Relaxed structures: F-43m AlP(111)A on R-3m CdCl2(0001)

4 cells of AlP(111)A on 4 of CdCl2(0001), with [1-10] along [1-210]; the film is strained by −0.6% and −0.6% in the plane and +0.4% along its normal. The learned potential PET-MAD placed the film on the substrate, for up to three pairs of terminations. DFT then relaxed up to 6 Å on each side of the interface, with the rest of the substrate held and the rest of the film rigid, and the same atoms of each slab alone.

The interface (28 Al, 16 Cd, 32 Cl and 28 P atoms), relaxed in r2SCAN+rVV10:
104
Lattice="7.6803 0 0 -3.8401 6.6513 0 0 0 57.6" pbc="T T F"
Cl 1.917 1.107 7.077
Cl 5.757 1.107 7.077
Cl -0.003 4.432 7.077
Cl 3.837 4.432 7.077
Cd 1.918 3.325 8.521
Cd 5.758 3.325 8.521
Cd -0.002 6.651 8.521
Cd 3.838 6.651 8.521
Cl -0.003 2.217 9.956
Cl 3.838 2.217 9.956
Cl -1.923 5.542 9.956
Cl 1.918 5.542 9.956
Cl 0 0 12.918
Cl 3.84 0 12.918
Cl -1.92 3.326 12.918
Cl 1.92 3.326 12.918
Cd 0 2.217 14.357
Cd 3.84 2.217 14.357
Cd -1.92 5.543 14.357
Cd 1.92 5.543 14.357
Cl 1.92 1.109 15.797
Cl 5.76 1.109 15.797
Cl 0 4.434 15.797
Cl 3.84 4.434 15.797
Cl 0 2.217 18.71
Cl 3.84 2.217 18.71
Cl -1.92 5.543 18.71
Cl 1.92 5.543 18.71
Cd 1.92 1.109 20.15
Cd 5.76 1.109 20.15
Cd 0 4.434 20.15
Cd 3.84 4.434 20.15
Cl 0 0 21.589
Cl 3.84 0 21.589
Cl -1.92 3.326 21.589
Cl 1.92 3.326 21.589
Cl 1.929 1.109 24.451
Cl 5.769 1.103 24.51
Cl 0.015 4.425 24.451
Cl 3.844 4.424 24.451
Cd -1.91 3.347 25.903
Cd 1.93 3.319 25.855
Cd -3.807 6.631 25.902
Cd -0.014 6.631 25.903
Cl 0.022 2.217 27.326
Cl 3.839 2.217 27.326
Cl -1.91 5.536 27.315
Cl 1.93 5.523 27.326
Al 0.154 2.292 30.276
Al 3.722 2.288 30.277
Al 1.935 5.378 30.276
P 1.937 0.872 30.397
P -0.186 4.545 30.397
P 4.056 4.543 30.397
P 5.778 1.102 30.456
Al 1.938 1.092 32.767
Al 0.009 4.433 32.766
Al 3.867 4.432 32.767
Al 5.779 1.101 32.872
P -1.902 3.329 33.621
P 1.938 3.319 33.609
P -3.813 6.639 33.621
P 0.009 6.639 33.621
Al -1.902 3.318 35.985
Al 1.938 3.318 35.985
Al -3.822 6.644 35.985
Al 0.018 6.644 35.985
P 0.018 2.209 36.785
P 3.858 2.209 36.785
P -1.902 5.535 36.785
P 1.938 5.535 36.785
Al 0.018 2.209 39.152
Al 3.858 2.209 39.152
Al -1.902 5.535 39.152
Al 1.938 5.535 39.152
P 1.938 1.101 39.952
P 5.778 1.101 39.952
P 0.018 4.426 39.952
P 3.858 4.426 39.952
Al 1.938 1.101 42.319
Al 5.778 1.101 42.319
Al 0.018 4.426 42.319
Al 3.858 4.426 42.319
P -1.902 3.318 43.119
P 1.938 3.318 43.119
P -3.822 6.644 43.119
P 0.018 6.644 43.119
Al -1.902 3.318 45.485
Al 1.938 3.318 45.485
Al -3.822 6.644 45.485
Al 0.018 6.644 45.485
P 1.938 5.535 45.976
P 0.013 2.212 46.367
P 3.863 2.211 46.369
P -1.903 5.53 46.366
Al 1.93 5.533 48.184
Al 0.134 2.136 48.814
Al 3.721 2.135 48.816
Al -1.905 5.682 48.812
P 5.767 0.979 49.463
P 0.115 4.484 49.466
P 3.751 4.486 49.461
P 1.928 1.099 49.823
Al 1.936 5.533 50.594

The strained slab of F-43m AlP(111)A alone (28 Al and 28 P atoms), relaxed in r2SCAN+rVV10:
56
Lattice="7.6803 0 0 -3.8401 6.6513 0 0 0 33.6" pbc="T T F"
P 1.942 0.863 6.722
Al 0.163 2.288 6.667
Al 3.721 2.287 6.668
P -0.181 4.542 6.723
P 4.066 4.54 6.723
Al 1.942 5.37 6.668
P 5.782 1.098 6.786
Al 1.943 1.087 9.099
Al 0.015 4.428 9.099
Al 3.872 4.428 9.099
Al 5.783 1.097 9.209
P 1.943 3.314 9.949
P -1.897 3.325 9.957
P -3.807 6.634 9.957
P 0.014 6.635 9.957
Al -1.896 3.313 12.321
Al 1.944 3.313 12.321
Al -3.816 6.639 12.321
Al 0.024 6.639 12.321
P 0.024 2.204 13.121
P 3.864 2.204 13.121
P -1.896 5.53 13.121
P 1.944 5.53 13.121
Al 0.024 2.205 15.488
Al 3.864 2.205 15.488
Al -1.896 5.53 15.488
Al 1.944 5.53 15.488
P 1.944 1.096 16.288
P 5.784 1.096 16.288
P 0.024 4.422 16.288
P 3.865 4.422 16.288
Al 1.944 1.096 18.654
Al 5.784 1.096 18.654
Al 0.024 4.422 18.654
Al 3.864 4.422 18.654
P -1.896 3.313 19.455
P 1.944 3.313 19.455
P -3.816 6.639 19.455
P 0.024 6.639 19.455
Al -1.896 3.313 21.821
Al 1.944 3.313 21.821
Al -3.816 6.639 21.821
Al 0.024 6.639 21.821
P 1.944 5.53 22.312
P 0.019 2.207 22.703
P 3.869 2.206 22.705
P -1.896 5.525 22.702
Al 1.936 5.528 24.52
Al -1.899 5.677 25.148
Al 0.141 2.131 25.15
Al 3.727 2.13 25.152
P 5.773 0.974 25.799
P 0.121 4.479 25.802
P 3.757 4.481 25.797
P 1.934 1.094 26.159
Al 1.942 5.528 26.93

The interface (28 Al, 16 Cd, 32 Cl and 28 P atoms), relaxed in r2SCAN+rVV10:
104
Lattice="7.6803 0 0 -3.8401 6.6513 0 0 0 57.6" pbc="T T F"
Cl 1.917 1.107 7.298
Cl 5.757 1.107 7.298
Cl -0.003 4.432 7.298
Cl 3.837 4.432 7.298
Cd 1.918 3.325 8.741
Cd 5.758 3.325 8.741
Cd -0.002 6.651 8.741
Cd 3.838 6.651 8.741
Cl -0.003 2.217 10.177
Cl 3.838 2.217 10.177
Cl -1.923 5.542 10.177
Cl 1.918 5.542 10.177
Cl 0 0 13.138
Cl 3.84 0 13.138
Cl -1.92 3.326 13.138
Cl 1.92 3.326 13.138
Cd 0 2.217 14.578
Cd 3.84 2.217 14.578
Cd -1.92 5.543 14.578
Cd 1.92 5.543 14.578
Cl 1.92 1.109 16.017
Cl 5.76 1.109 16.017
Cl 0 4.434 16.017
Cl 3.84 4.434 16.017
Cl 0 2.217 18.93
Cl 3.84 2.217 18.93
Cl -1.92 5.543 18.93
Cl 1.92 5.543 18.93
Cd 1.92 1.109 20.37
Cd 5.76 1.109 20.37
Cd 0 4.434 20.37
Cd 3.84 4.434 20.37
Cl 0 0 21.809
Cl 3.84 0 21.809
Cl -1.92 3.326 21.809
Cl 1.92 3.326 21.809
Cl 3.789 4.551 24.174
Cl 0.198 4.723 24.796
Cl 6.213 1.214 25.002
Cd 2.143 3.232 25.354
Cd -1.947 3.577 25.748
Cl 2.294 0.845 25.866
Cd 4.626 0.167 26.637
Cd 4.217 4.645 27.599
Cl 1.052 3.685 27.934
P 2.003 5.53 28.475
Cl 3.791 2.075 28.935
Cl -0.534 1.402 28.967
Cl -1.572 5.686 29.077
Al 1.849 5.42 30.905
Al -0.134 1.945 31.035
Al 3.759 2.078 31.098
Al -1.913 5.43 31.204
P 1.778 3.177 31.719
P 5.702 3.173 31.85
P 3.764 6.421 31.893
P 0.015 6.532 31.916
Al 1.829 3.171 34.133
Al 5.703 3.174 34.216
Al 3.783 6.46 34.243
Al -0.026 6.51 34.26
P 1.861 0.961 34.995
P 5.731 0.964 35.034
P 3.757 4.241 35.008
P -0.057 4.28 35.013
Al 1.864 0.948 37.381
Al 5.704 0.948 37.381
Al -0.056 4.274 37.381
Al 3.784 4.274 37.381
P -0.056 2.057 38.182
P 3.784 2.057 38.182
P -1.976 5.382 38.182
P 1.864 5.382 38.182
Al -0.056 2.057 40.548
Al 3.784 2.057 40.548
Al -1.976 5.382 40.548
Al 1.864 5.382 40.548
P 1.864 3.165 41.349
P 5.704 3.165 41.349
P -0.056 6.491 41.349
P 3.784 6.491 41.349
Al 1.864 3.165 43.715
Al 5.704 3.165 43.715
Al -0.056 6.491 43.715
Al 3.784 6.491 43.715
P 1.864 0.948 44.515
P 5.704 0.948 44.515
P -0.056 4.274 44.515
P 3.784 4.274 44.515
Al 1.84 0.966 46.887
Al 5.715 0.965 46.887
Al -0.061 4.263 46.888
Al 3.779 4.281 46.885
P 3.777 2.039 47.687
P -0.064 2.066 47.662
P -1.962 5.402 47.688
P 1.837 5.402 47.689
Al -0.065 2.072 50.036
Al 3.773 2.518 50.007
Al -2.379 5.167 50.009
Al 2.251 5.168 50.011
P 1.813 3.153 51.013
P 5.737 3.15 51.014
P 3.776 6.554 51.014

The strained slab of F-43m AlP(111)A alone (28 Al and 28 P atoms), relaxed in r2SCAN+rVV10:
56
Lattice="7.6803 0 0 -3.8401 6.6513 0 0 0 35.84" pbc="T T F"
P -0.032 6.527 7.05
Al 3.808 1.679 8.735
Al -1.594 5.626 8.736
Al 1.529 5.626 8.737
Al -0.033 2.094 9.2
P 1.959 3.243 9.37
P 5.656 3.243 9.37
P 3.807 6.446 9.37
P -0.033 6.527 10.21
Al 1.913 3.216 11.846
Al 5.703 3.216 11.847
Al 3.808 6.499 11.846
Al -0.033 6.528 12.428
P 3.808 4.311 12.724
P 1.81 1.03 12.797
P 5.805 1.03 12.797
P -0.033 4.221 12.797
Al 1.887 0.984 15.148
Al 5.727 0.984 15.148
Al -0.033 4.31 15.148
Al 3.807 4.31 15.148
P -0.033 2.093 15.949
P 3.807 2.093 15.949
P -1.953 5.418 15.949
P 1.887 5.418 15.949
Al -0.033 2.093 18.315
Al 3.807 2.093 18.315
Al -1.953 5.419 18.315
Al 1.887 5.419 18.315
P 1.887 3.201 19.116
P 5.727 3.201 19.116
P -0.033 6.527 19.116
P 3.807 6.527 19.116
Al 1.887 3.201 21.482
Al 5.727 3.201 21.482
Al -0.033 6.527 21.482
Al 3.807 6.527 21.482
P 1.887 0.984 22.283
P 5.727 0.984 22.283
P -0.033 4.31 22.283
P 3.807 4.31 22.283
Al 1.863 1.003 24.655
Al 5.738 1.001 24.654
Al -0.039 4.299 24.655
Al 3.802 4.318 24.652
P -0.041 2.102 25.429
P 3.8 2.075 25.454
P -1.939 5.438 25.455
P 1.86 5.438 25.456
Al -0.042 2.108 27.803
Al 3.796 2.555 27.774
Al -2.356 5.203 27.776
Al 2.274 5.204 27.778
P 1.836 3.189 28.78
P 5.759 3.186 28.781
P 3.799 6.59 28.781
